Relaxed structures from a DFT study of the reaction P (adatom) + Si (top layer) → P (top layer) + Si (adatom) (incorporation of an adatom) on clean Si(001)-2×1

They can include metastable forms and reference structures, such as a clean host or a free molecule. Learned potentials proposed many of the starting structures, and made any amorphous part.

A slab (H32PSi112, net moment 1 μB), relaxed in r2SCAN+rVV10 with the first 64 atoms held:
145
Lattice="15.3748 0 0 0 15.3748 0 0 0 22.5" pbc="T T F"
H 1.922 0.789 6
H 5.766 0.789 6
H 9.609 0.789 6
H 13.453 0.789 6
H 1.922 3.055 6
H 5.766 3.055 6
H 9.609 3.055 6
H 13.453 3.055 6
H 1.922 4.633 6
H 5.766 4.633 6
H 9.609 4.633 6
H 13.453 4.633 6
H 1.922 6.899 6
H 5.766 6.899 6
H 9.609 6.899 6
H 13.453 6.899 6
H 1.922 8.476 6
H 5.766 8.476 6
H 9.609 8.476 6
H 13.453 8.476 6
H 1.922 10.742 6
H 5.766 10.742 6
H 9.609 10.742 6
H 13.453 10.742 6
H 1.922 12.32 6
H 5.766 12.32 6
H 9.609 12.32 6
H 13.453 12.32 6
H 1.922 14.586 6
H 5.766 14.586 6
H 9.609 14.586 6
H 13.453 14.586 6
Si 1.922 1.922 6.968
Si 5.766 1.922 6.968
Si 9.609 1.922 6.968
Si 13.453 1.922 6.968
Si 1.922 5.766 6.968
Si 5.766 5.766 6.968
Si 9.609 5.766 6.968
Si 13.453 5.766 6.968
Si 1.922 9.609 6.968
Si 5.766 9.609 6.968
Si 9.609 9.609 6.968
Si 13.453 9.609 6.968
Si 1.922 13.453 6.968
Si 5.766 13.453 6.968
Si 9.609 13.453 6.968
Si 13.453 13.453 6.968
Si 0 1.922 8.327
Si 3.844 1.922 8.327
Si 7.687 1.922 8.327
Si 11.531 1.922 8.327
Si 0 5.766 8.327
Si 3.844 5.766 8.327
Si 7.687 5.766 8.327
Si 11.531 5.766 8.327
Si 0 9.609 8.327
Si 3.844 9.609 8.327
Si 7.687 9.609 8.327
Si 11.531 9.609 8.327
Si 0 13.453 8.327
Si 3.844 13.453 8.327
Si 7.687 13.453 8.327
Si 11.531 13.453 8.327
Si 3.899 0.002 9.678
Si 3.866 3.845 9.692
Si 7.639 3.85 9.698
Si 11.546 3.845 9.69
Si 15.303 3.848 9.692
Si 3.894 7.684 9.67
Si 7.66 7.684 9.676
Si 11.588 7.688 9.67
Si 15.372 7.677 9.669
Si 3.869 11.53 9.686
Si 7.635 11.532 9.686
Si 11.548 11.533 9.679
Si 15.335 11.543 9.661
Si 7.682 15.369 9.7
Si 11.579 15.37 9.697
Si 15.341 15.372 9.696
Si 1.945 0.001 10.939
Si 1.89 3.843 10.941
Si 1.952 7.686 10.943
Si 9.63 7.68 10.923
Si 1.899 11.532 10.939
Si 9.596 3.847 10.975
Si 9.588 11.533 10.953
Si 9.641 15.342 10.995
Si 5.785 0.009 11.131
Si 5.77 7.675 11.116
Si 13.492 7.666 11.093
Si 5.748 11.524 11.144
Si 13.453 11.57 11.088
Si 5.746 3.851 11.157
Si 13.409 3.857 11.163
Si 13.458 15.367 11.169
Si 9.556 9.595 12.232
Si 1.914 1.921 12.268
Si 9.609 1.914 12.293
Si 1.915 5.764 12.27
Si 9.606 5.79 12.279
Si 1.909 9.611 12.266
Si 9.65 13.408 12.34
Si 1.915 13.454 12.264
Si 13.524 9.621 12.398
Si 5.728 9.579 12.528
Si 5.733 13.462 12.53
Si 5.762 1.922 12.557
Si 13.439 1.928 12.567
Si 5.764 5.784 12.562
Si 13.431 5.798 12.573
Si 13.43 13.434 12.586
Si 11.495 9.612 13.551
Si 7.77 9.49 13.734
Si 3.728 1.82 13.804
Si 11.415 1.828 13.834
Si 0.099 2.03 13.806
Si 7.788 2.039 13.816
Si 0.096 5.661 13.804
Si 7.825 5.793 13.779
Si 3.728 5.885 13.811
Si 3.718 9.498 13.802
Si 0.08 9.718 13.787
Si 0.102 13.339 13.799
Si 7.748 13.399 13.78
Si 3.721 13.567 13.805
Si 11.395 5.903 13.863
Si 11.419 13.415 13.913
Si 2.847 3.852 14.538
Si 0.964 7.695 14.533
Si 2.84 11.532 14.53
Si 0.976 15.372 14.54
Si 8.693 0.012 14.57
Si 10.496 3.86 14.571
Si 8.386 11.439 14.899
Si 10.53 7.857 14.967
Si 10.742 11.377 15.004
P 8.224 7.676 15.054
Si 8.278 3.916 15.19
Si 10.905 15.344 15.233
Si 3.201 0.006 15.262
Si 0.622 3.847 15.262
Si 3.187 7.696 15.269
Si 0.613 11.523 15.255
Si 11.886 9.51 15.922

A slab (H32PSi112, net moment 1 μB), relaxed in r2SCAN+rVV10 with the first 64 atoms held:
145
Lattice="15.3748 0 0 0 15.3748 0 0 0 22.5" pbc="T T F"
H 1.922 0.789 6
H 5.766 0.789 6
H 9.609 0.789 6
H 13.453 0.789 6
H 1.922 3.055 6
H 5.766 3.055 6
H 9.609 3.055 6
H 13.453 3.055 6
H 1.922 4.633 6
H 5.766 4.633 6
H 9.609 4.633 6
H 13.453 4.633 6
H 1.922 6.899 6
H 5.766 6.899 6
H 9.609 6.899 6
H 13.453 6.899 6
H 1.922 8.476 6
H 5.766 8.476 6
H 9.609 8.476 6
H 13.453 8.476 6
H 1.922 10.742 6
H 5.766 10.742 6
H 9.609 10.742 6
H 13.453 10.742 6
H 1.922 12.32 6
H 5.766 12.32 6
H 9.609 12.32 6
H 13.453 12.32 6
H 1.922 14.586 6
H 5.766 14.586 6
H 9.609 14.586 6
H 13.453 14.586 6
Si 1.922 1.922 6.968
Si 5.766 1.922 6.968
Si 9.609 1.922 6.968
Si 13.453 1.922 6.968
Si 1.922 5.766 6.968
Si 5.766 5.766 6.968
Si 9.609 5.766 6.968
Si 13.453 5.766 6.968
Si 1.922 9.609 6.968
Si 5.766 9.609 6.968
Si 9.609 9.609 6.968
Si 13.453 9.609 6.968
Si 1.922 13.453 6.968
Si 5.766 13.453 6.968
Si 9.609 13.453 6.968
Si 13.453 13.453 6.968
Si 0 1.922 8.327
Si 3.844 1.922 8.327
Si 7.687 1.922 8.327
Si 11.531 1.922 8.327
Si 0 5.766 8.327
Si 3.844 5.766 8.327
Si 7.687 5.766 8.327
Si 11.531 5.766 8.327
Si 0 9.609 8.327
Si 3.844 9.609 8.327
Si 7.687 9.609 8.327
Si 11.531 9.609 8.327
Si 0 13.453 8.327
Si 3.844 13.453 8.327
Si 7.687 13.453 8.327
Si 11.531 13.453 8.327
Si 11.583 0.002 9.68
Si 3.868 3.849 9.696
Si 7.625 3.846 9.69
Si 11.551 3.84 9.685
Si 15.335 3.85 9.701
Si 3.882 7.688 9.679
Si 7.674 7.677 9.659
Si 11.586 7.684 9.664
Si 15.352 7.684 9.684
Si 3.866 11.53 9.685
Si 7.649 11.543 9.663
Si 11.546 11.536 9.678
Si 15.324 11.533 9.686
Si 3.896 15.37 9.693
Si 7.656 15.372 9.695
Si 15.366 15.369 9.701
Si 9.63 0.001 10.945
Si 9.585 3.834 10.945
Si 9.635 7.685 10.914
Si 9.587 11.542 10.944
Si 1.917 3.863 10.985
Si 1.931 7.684 10.962
Si 1.902 11.531 10.958
Si 1.956 15.35 10.985
Si 13.467 0.01 11.135
Si 13.429 3.838 11.142
Si 5.793 7.66 11.085
Si 13.458 7.674 11.119
Si 13.421 11.542 11.124
Si 5.775 11.558 11.101
Si 5.742 3.857 11.166
Si 5.775 15.364 11.164
Si 9.581 5.771 12.232
Si 9.566 9.602 12.227
Si 1.929 1.92 12.285
Si 9.601 1.917 12.28
Si 1.924 5.794 12.331
Si 1.85 9.609 12.272
Si 1.969 13.417 12.328
Si 9.597 13.458 12.278
Si 5.848 9.598 12.41
Si 13.455 5.764 12.542
Si 13.395 9.603 12.496
Si 13.411 13.463 12.536
Si 5.757 1.923 12.562
Si 13.445 1.921 12.563
Si 5.775 5.799 12.574
Si 5.743 13.434 12.582
Si 3.818 9.618 13.548
Si 11.377 9.582 13.745
Si 3.734 1.824 13.826
Si 11.412 1.805 13.82
Si 0.108 2.023 13.807
Si 7.782 2.038 13.813
Si 0.098 5.691 13.811
Si 7.839 5.789 13.772
Si 11.401 5.795 13.752
Si 0.014 9.602 13.754
Si 7.814 9.589 13.758
Si 7.778 13.33 13.81
Si 0.066 13.427 13.768
Si 11.401 13.575 13.823
Si 3.763 5.906 13.881
Si 3.735 13.427 13.903
Si 10.484 3.813 14.54
Si 10.464 11.566 14.532
Si 1.021 0.016 14.556
Si 2.839 3.861 14.573
Si 8.658 15.37 14.564
Si 0.649 7.685 14.901
Si 10.55 7.688 14.871
Si 0.717 11.5 14.911
P 8.255 7.693 15.017
Si 3.012 7.87 15.031
Si 3.087 11.394 15.012
Si 0.616 3.851 15.226
Si 8.271 3.913 15.205
Si 8.249 11.454 15.2
Si 3.23 15.349 15.246
Si 10.886 0.004 15.281
Si 4.358 9.603 15.905

A slab (H32PSi112, net moment 1 μB), relaxed in r2SCAN+rVV10 with the first 64 atoms held:
145
Lattice="15.3748 0 0 0 15.3748 0 0 0 22.5" pbc="T T F"
H 1.922 0.789 6
H 5.766 0.789 6
H 9.609 0.789 6
H 13.453 0.789 6
H 1.922 3.055 6
H 5.766 3.055 6
H 9.609 3.055 6
H 13.453 3.055 6
H 1.922 4.633 6
H 5.766 4.633 6
H 9.609 4.633 6
H 13.453 4.633 6
H 1.922 6.899 6
H 5.766 6.899 6
H 9.609 6.899 6
H 13.453 6.899 6
H 1.922 8.476 6
H 5.766 8.476 6
H 9.609 8.476 6
H 13.453 8.476 6
H 1.922 10.742 6
H 5.766 10.742 6
H 9.609 10.742 6
H 13.453 10.742 6
H 1.922 12.32 6
H 5.766 12.32 6
H 9.609 12.32 6
H 13.453 12.32 6
H 1.922 14.586 6
H 5.766 14.586 6
H 9.609 14.586 6
H 13.453 14.586 6
Si 1.922 1.922 6.968
Si 5.766 1.922 6.968
Si 9.609 1.922 6.968
Si 13.453 1.922 6.968
Si 1.922 5.766 6.968
Si 5.766 5.766 6.968
Si 9.609 5.766 6.968
Si 13.453 5.766 6.968
Si 1.922 9.609 6.968
Si 5.766 9.609 6.968
Si 9.609 9.609 6.968
Si 13.453 9.609 6.968
Si 1.922 13.453 6.968
Si 5.766 13.453 6.968
Si 9.609 13.453 6.968
Si 13.453 13.453 6.968
Si 0 1.922 8.327
Si 3.844 1.922 8.327
Si 7.687 1.922 8.327
Si 11.531 1.922 8.327
Si 0 5.766 8.327
Si 3.844 5.766 8.327
Si 7.687 5.766 8.327
Si 11.531 5.766 8.327
Si 0 9.609 8.327
Si 3.844 9.609 8.327
Si 7.687 9.609 8.327
Si 11.531 9.609 8.327
Si 0 13.453 8.327
Si 3.844 13.453 8.327
Si 7.687 13.453 8.327
Si 11.531 13.453 8.327
Si 3.897 0.003 9.675
Si 7.663 0.004 9.688
Si 11.568 -0.001 9.688
Si 15.365 0.01 9.676
Si 3.872 3.847 9.692
Si 7.643 3.838 9.702
Si 11.549 3.839 9.688
Si 15.31 3.838 9.687
Si 3.888 7.686 9.67
Si 7.659 7.696 9.683
Si 11.583 7.693 9.684
Si 15.344 7.692 9.693
Si 3.88 11.528 9.689
Si 7.649 11.525 9.696
Si 11.559 11.531 9.674
Si 15.347 11.519 9.657
Si 1.949 0.001 10.944
Si 1.894 3.841 10.939
Si 1.942 7.687 10.942
Si 9.626 7.721 10.948
Si 1.907 11.533 10.938
Si 9.616 0.003 10.968
Si 9.605 3.796 10.982
Si 9.615 11.57 10.962
Si 5.771 0.009 11.129
Si 13.48 0.022 11.104
Si 13.416 3.814 11.15
Si 5.765 7.682 11.119
Si 13.465 11.508 11.076
Si 5.75 3.842 11.162
Si 13.455 7.7 11.156
Si 5.757 11.535 11.155
Si 9.576 5.77 12.213
Si 1.908 1.924 12.272
Si 1.917 5.763 12.265
Si 1.92 9.611 12.263
Si 9.627 9.652 12.287
Si 1.902 13.451 12.27
Si 9.516 13.473 12.303
Si 9.568 1.887 12.356
Si 13.507 13.438 12.41
Si 13.472 5.757 12.529
Si 5.74 9.584 12.537
Si 5.741 13.47 12.538
Si 5.766 1.916 12.561
Si 13.413 1.895 12.589
Si 5.759 5.788 12.553
Si 13.454 9.636 12.561
Si 11.482 13.445 13.569
Si 11.416 5.724 13.735
Si 7.794 9.576 13.741
Si 3.728 1.805 13.801
Si 7.765 1.866 13.846
Si 0.088 2.025 13.801
Si 0.107 5.649 13.809
Si 7.827 5.763 13.758
Si 3.727 5.87 13.805
Si 3.724 9.502 13.808
Si 0.11 9.731 13.804
Si 0.07 13.343 13.789
Si 3.721 13.567 13.794
Si 7.726 13.569 13.819
Si 11.398 1.733 13.922
Si 11.443 9.821 13.884
Si 10.509 7.755 14.439
Si 2.849 3.832 14.536
Si 0.973 7.69 14.534
Si 2.842 11.54 14.53
Si 0.959 15.366 14.531
Si 10.41 3.761 14.555
Si 8.305 11.556 14.898
P 8.339 7.691 14.981
Si 10.481 15.178 15.036
Si 8.207 3.859 15.115
Si 10.66 11.731 15.07
Si 8.123 0.012 15.296
Si 0.621 3.834 15.267
Si 3.193 7.685 15.259
Si 0.612 11.545 15.262
Si 3.183 15.369 15.259
Si 11.947 13.544 15.905

A slab (H32PSi112, net moment 1 μB), relaxed in r2SCAN+rVV10 with the first 64 atoms held:
145
Lattice="15.3748 0 0 0 15.3748 0 0 0 22.5" pbc="T T F"
H 1.922 0.789 6
H 5.766 0.789 6
H 9.609 0.789 6
H 13.453 0.789 6
H 1.922 3.055 6
H 5.766 3.055 6
H 9.609 3.055 6
H 13.453 3.055 6
H 1.922 4.633 6
H 5.766 4.633 6
H 9.609 4.633 6
H 13.453 4.633 6
H 1.922 6.899 6
H 5.766 6.899 6
H 9.609 6.899 6
H 13.453 6.899 6
H 1.922 8.476 6
H 5.766 8.476 6
H 9.609 8.476 6
H 13.453 8.476 6
H 1.922 10.742 6
H 5.766 10.742 6
H 9.609 10.742 6
H 13.453 10.742 6
H 1.922 12.32 6
H 5.766 12.32 6
H 9.609 12.32 6
H 13.453 12.32 6
H 1.922 14.586 6
H 5.766 14.586 6
H 9.609 14.586 6
H 13.453 14.586 6
Si 1.922 1.922 6.968
Si 5.766 1.922 6.968
Si 9.609 1.922 6.968
Si 13.453 1.922 6.968
Si 1.922 5.766 6.968
Si 5.766 5.766 6.968
Si 9.609 5.766 6.968
Si 13.453 5.766 6.968
Si 1.922 9.609 6.968
Si 5.766 9.609 6.968
Si 9.609 9.609 6.968
Si 13.453 9.609 6.968
Si 1.922 13.453 6.968
Si 5.766 13.453 6.968
Si 9.609 13.453 6.968
Si 13.453 13.453 6.968
Si 0 1.922 8.327
Si 3.844 1.922 8.327
Si 7.687 1.922 8.327
Si 11.531 1.922 8.327
Si 0 5.766 8.327
Si 3.844 5.766 8.327
Si 7.687 5.766 8.327
Si 11.531 5.766 8.327
Si 0 9.609 8.327
Si 3.844 9.609 8.327
Si 7.687 9.609 8.327
Si 11.531 9.609 8.327
Si 0 13.453 8.327
Si 3.844 13.453 8.327
Si 7.687 13.453 8.327
Si 11.531 13.453 8.327
Si 7.67 0.001 9.681
Si 11.591 -0.001 9.687
Si 3.856 3.85 9.704
Si 7.632 3.842 9.684
Si 11.563 3.846 9.696
Si 15.322 3.846 9.694
Si 3.904 7.687 9.681
Si 7.67 7.684 9.671
Si 11.582 7.677 9.653
Si 15.372 7.69 9.691
Si 3.87 11.531 9.688
Si 7.632 11.533 9.677
Si 11.527 11.544 9.663
Si 15.322 11.531 9.677
Si 3.889 15.367 9.697
Si 15.352 15.368 9.695
Si 9.634 0.005 10.944
Si 9.589 3.837 10.945
Si 9.641 7.685 10.913
Si 1.901 11.514 10.948
Si 9.581 11.54 10.945
Si 1.887 3.866 10.982
Si 1.965 7.673 10.969
Si 1.932 15.354 10.98
Si 5.793 0.006 11.137
Si 5.752 3.851 11.149
Si 5.798 7.673 11.12
Si 13.455 7.655 11.089
Si 5.757 11.522 11.14
Si 13.404 11.567 11.084
Si 13.476 0.007 11.156
Si 13.444 3.863 11.168
Si 9.596 5.773 12.235
Si 9.606 9.601 12.23
Si 1.907 1.918 12.283
Si 9.603 1.92 12.28
Si 1.9 5.783 12.341
Si 1.994 9.61 12.285
Si 1.889 13.403 12.315
Si 9.6 13.461 12.271
Si 13.383 9.612 12.388
Si 5.834 9.584 12.525
Si 5.785 13.455 12.534
Si 5.762 1.923 12.552
Si 13.447 1.931 12.571
Si 5.789 5.775 12.557
Si 13.501 5.8 12.589
Si 13.422 13.446 12.558
Si 0.019 9.606 13.561
Si 11.433 9.582 13.747
Si 3.728 1.826 13.797
Si 11.413 1.807 13.821
Si 0.099 2.05 13.828
Si 7.782 2.044 13.813
Si 7.85 5.792 13.77
Si 11.421 5.798 13.752
Si 3.766 5.877 13.811
Si 3.843 9.44 13.795
Si 7.867 9.583 13.766
Si 7.792 13.335 13.811
Si 3.765 13.547 13.793
Si 11.401 13.577 13.815
Si 0.139 5.826 13.915
Si 0.048 13.335 13.863
Si 10.495 3.82 14.541
Si 2.865 3.867 14.543
Si 3.044 11.469 14.511
Si 10.501 11.557 14.529
Si 0.97 0.004 14.569
Si 8.664 0.005 14.56
Si 10.589 7.692 14.871
P 8.295 7.69 15.025
Si 0.926 7.839 14.998
Si 0.74 11.367 15.04
Si 0.651 3.89 15.241
Si 8.282 3.918 15.201
Si 8.288 11.457 15.2
Si 3.201 15.366 15.224
Si 10.891 0.003 15.279
Si 3.305 7.685 15.286
Si 14.905 9.508 15.909

A slab (H32PSi112, net moment 1 μB), relaxed in r2SCAN+rVV10 with the first 64 atoms held:
145
Lattice="15.3748 0 0 0 15.3748 0 0 0 22.5" pbc="T T F"
H 1.922 0.789 6
H 5.766 0.789 6
H 9.609 0.789 6
H 13.453 0.789 6
H 1.922 3.055 6
H 5.766 3.055 6
H 9.609 3.055 6
H 13.453 3.055 6
H 1.922 4.633 6
H 5.766 4.633 6
H 9.609 4.633 6
H 13.453 4.633 6
H 1.922 6.899 6
H 5.766 6.899 6
H 9.609 6.899 6
H 13.453 6.899 6
H 1.922 8.476 6
H 5.766 8.476 6
H 9.609 8.476 6
H 13.453 8.476 6
H 1.922 10.742 6
H 5.766 10.742 6
H 9.609 10.742 6
H 13.453 10.742 6
H 1.922 12.32 6
H 5.766 12.32 6
H 9.609 12.32 6
H 13.453 12.32 6
H 1.922 14.586 6
H 5.766 14.586 6
H 9.609 14.586 6
H 13.453 14.586 6
Si 1.922 1.922 6.968
Si 5.766 1.922 6.968
Si 9.609 1.922 6.968
Si 13.453 1.922 6.968
Si 1.922 5.766 6.968
Si 5.766 5.766 6.968
Si 9.609 5.766 6.968
Si 13.453 5.766 6.968
Si 1.922 9.609 6.968
Si 5.766 9.609 6.968
Si 9.609 9.609 6.968
Si 13.453 9.609 6.968
Si 1.922 13.453 6.968
Si 5.766 13.453 6.968
Si 9.609 13.453 6.968
Si 13.453 13.453 6.968
Si 0 1.922 8.327
Si 3.844 1.922 8.327
Si 7.687 1.922 8.327
Si 11.531 1.922 8.327
Si 0 5.766 8.327
Si 3.844 5.766 8.327
Si 7.687 5.766 8.327
Si 11.531 5.766 8.327
Si 0 9.609 8.327
Si 3.844 9.609 8.327
Si 7.687 9.609 8.327
Si 11.531 9.609 8.327
Si 0 13.453 8.327
Si 3.844 13.453 8.327
Si 7.687 13.453 8.327
Si 11.531 13.453 8.327
Si 7.67 -0.001 9.678
Si 11.581 -0.001 9.687
Si 7.65 3.844 9.689
Si 11.56 3.845 9.681
Si 15.325 3.847 9.675
Si 3.857 3.857 9.672
Si 3.906 7.686 9.682
Si 7.663 7.684 9.683
Si 11.575 7.679 9.691
Si 15.357 7.688 9.687
Si 3.881 11.532 9.7
Si 7.636 11.535 9.697
Si 11.533 11.538 9.7
Si 15.319 11.529 9.678
Si 3.886 15.364 9.66
Si 15.357 15.372 9.681
Si 1.899 3.846 10.94
Si 1.952 7.69 10.942
Si 1.899 11.53 10.939
Si 1.949 15.373 10.939
Si 9.612 3.839 10.963
Si 9.615 7.659 10.958
Si 9.574 11.557 10.994
Si 9.627 15.37 10.957
Si 5.737 3.884 11.105
Si 13.445 3.854 11.125
Si 5.789 7.686 11.145
Si 13.472 7.688 11.137
Si 13.43 11.527 11.13
Si 5.766 15.342 11.088
Si 13.48 15.37 11.131
Si 5.764 11.533 11.178
Si 1.944 1.921 12.263
Si 9.679 1.914 12.27
Si 9.588 5.737 12.303
Si 1.928 5.767 12.268
Si 1.926 9.611 12.27
Si 9.577 9.594 12.251
Si 1.924 13.451 12.265
Si 9.554 13.491 12.337
Si 5.694 1.92 12.397
Si 13.514 1.928 12.514
Si 13.47 5.772 12.545
Si 13.459 9.608 12.544
Si 13.476 13.444 12.536
Si 5.78 5.775 12.575
Si 5.784 9.59 12.575
Si 5.78 13.474 12.58
Si 7.714 1.953 13.549
Si 3.769 1.818 13.789
Si 11.507 1.921 13.757
Si 0.137 2.03 13.794
Si 0.117 5.651 13.806
Si 7.817 5.772 13.849
Si 11.428 5.767 13.776
Si 3.742 5.882 13.805
Si 3.742 9.502 13.808
Si 7.84 9.576 13.801
Si 11.404 9.574 13.759
Si 0.109 9.717 13.805
Si 0.116 13.341 13.806
Si 11.45 13.494 13.782
Si 3.738 13.567 13.8
Si 7.78 13.486 13.908
Si 2.88 3.842 14.528
Si 0.989 7.685 14.539
Si 2.862 11.535 14.539
Si 1.009 15.372 14.528
Si 10.469 11.54 14.558
Si 10.804 0.041 14.936
Si 10.82 3.825 14.897
Si 10.615 7.673 14.89
Si 8.429 0.162 15.029
Si 8.452 3.741 15.018
P 8.313 7.679 15.074
Si 8.267 11.5 15.173
Si 3.235 0.011 15.253
Si 0.654 3.836 15.263
Si 3.209 7.691 15.266
Si 0.635 11.528 15.266
Si 7.155 1.956 15.903

A slab (H32PSi112, net moment 1 μB), relaxed in r2SCAN+rVV10 with the first 64 atoms held:
145
Lattice="15.3748 0 0 0 15.3748 0 0 0 22.5" pbc="T T F"
H 1.922 0.789 6
H 5.766 0.789 6
H 9.609 0.789 6
H 13.453 0.789 6
H 1.922 3.055 6
H 5.766 3.055 6
H 9.609 3.055 6
H 13.453 3.055 6
H 1.922 4.633 6
H 5.766 4.633 6
H 9.609 4.633 6
H 13.453 4.633 6
H 1.922 6.899 6
H 5.766 6.899 6
H 9.609 6.899 6
H 13.453 6.899 6
H 1.922 8.476 6
H 5.766 8.476 6
H 9.609 8.476 6
H 13.453 8.476 6
H 1.922 10.742 6
H 5.766 10.742 6
H 9.609 10.742 6
H 13.453 10.742 6
H 1.922 12.32 6
H 5.766 12.32 6
H 9.609 12.32 6
H 13.453 12.32 6
H 1.922 14.586 6
H 5.766 14.586 6
H 9.609 14.586 6
H 13.453 14.586 6
Si 1.922 1.922 6.968
Si 5.766 1.922 6.968
Si 9.609 1.922 6.968
Si 13.453 1.922 6.968
Si 1.922 5.766 6.968
Si 5.766 5.766 6.968
Si 9.609 5.766 6.968
Si 13.453 5.766 6.968
Si 1.922 9.609 6.968
Si 5.766 9.609 6.968
Si 9.609 9.609 6.968
Si 13.453 9.609 6.968
Si 1.922 13.453 6.968
Si 5.766 13.453 6.968
Si 9.609 13.453 6.968
Si 13.453 13.453 6.968
Si 0 1.922 8.327
Si 3.844 1.922 8.327
Si 7.687 1.922 8.327
Si 11.531 1.922 8.327
Si 0 5.766 8.327
Si 3.844 5.766 8.327
Si 7.687 5.766 8.327
Si 11.531 5.766 8.327
Si 0 9.609 8.327
Si 3.844 9.609 8.327
Si 7.687 9.609 8.327
Si 11.531 9.609 8.327
Si 0 13.453 8.327
Si 3.844 13.453 8.327
Si 7.687 13.453 8.327
Si 11.531 13.453 8.327
Si 3.848 0.01 9.671
Si 7.645 0 9.685
Si 11.55 0.004 9.686
Si 15.314 0.002 9.679
Si 3.913 3.844 9.69
Si 7.666 3.84 9.69
Si 11.571 3.835 9.702
Si 15.355 3.845 9.684
Si 3.869 7.692 9.692
Si 7.629 7.692 9.683
Si 11.547 7.694 9.686
Si 15.318 7.688 9.678
Si 3.891 11.518 9.663
Si 7.677 11.526 9.682
Si 11.594 11.529 9.684
Si 15.361 11.528 9.682
Si 1.891 -0.001 10.941
Si 1.951 3.846 10.939
Si 1.896 7.69 10.941
Si 9.578 7.725 10.95
Si 1.953 11.531 10.94
Si 9.61 3.799 10.985
Si 9.642 11.536 10.952
Si 9.597 15.365 10.966
Si 5.729 0.027 11.095
Si 13.434 -0.001 11.136
Si 13.476 3.84 11.143
Si 13.432 7.693 11.132
Si 5.772 11.498 11.093
Si 13.489 11.529 11.136
Si 5.804 3.844 11.163
Si 5.753 7.71 11.156
Si 9.606 5.773 12.218
Si 1.923 1.924 12.264
Si 9.595 1.876 12.348
Si 1.923 5.767 12.265
Si 1.93 9.611 12.269
Si 9.601 9.636 12.305
Si 9.696 13.446 12.276
Si 1.941 13.452 12.27
Si 5.705 13.445 12.404
Si 13.463 5.775 12.537
Si 13.466 9.604 12.545
Si 13.48 13.45 12.534
Si 5.766 1.908 12.569
Si 13.463 1.919 12.551
Si 5.758 5.79 12.558
Si 5.791 9.628 12.591
Si 7.733 13.402 13.551
Si 0.114 1.804 13.805
Si 3.733 2.033 13.799
Si 11.44 1.965 13.81
Si 3.731 5.665 13.811
Si 11.408 5.682 13.75
Si 0.11 5.872 13.804
Si 7.824 5.886 13.753
Si 0.115 9.505 13.805
Si 3.744 9.728 13.812
Si 11.451 9.79 13.815
Si 3.774 13.346 13.792
Si 11.477 13.346 13.791
Si 0.123 13.555 13.792
Si 7.763 1.78 13.892
Si 7.844 9.693 13.868
Si 10.594 7.748 14.445
Si 0.987 3.838 14.536
Si 2.852 7.7 14.541
Si 1.011 11.533 14.533
Si 2.876 15.367 14.527
Si 8.666 3.844 14.585
Si 10.85 15.331 14.833
P 8.407 7.732 15.031
Si 8.629 11.668 15.03
Si 8.502 15.17 15.042
Si 10.887 3.852 15.15
Si 3.211 3.844 15.266
Si 0.628 7.689 15.262
Si 3.24 11.546 15.264
Si 11.007 11.574 15.3
Si 0.651 15.362 15.257
Si 7.219 13.369 15.898
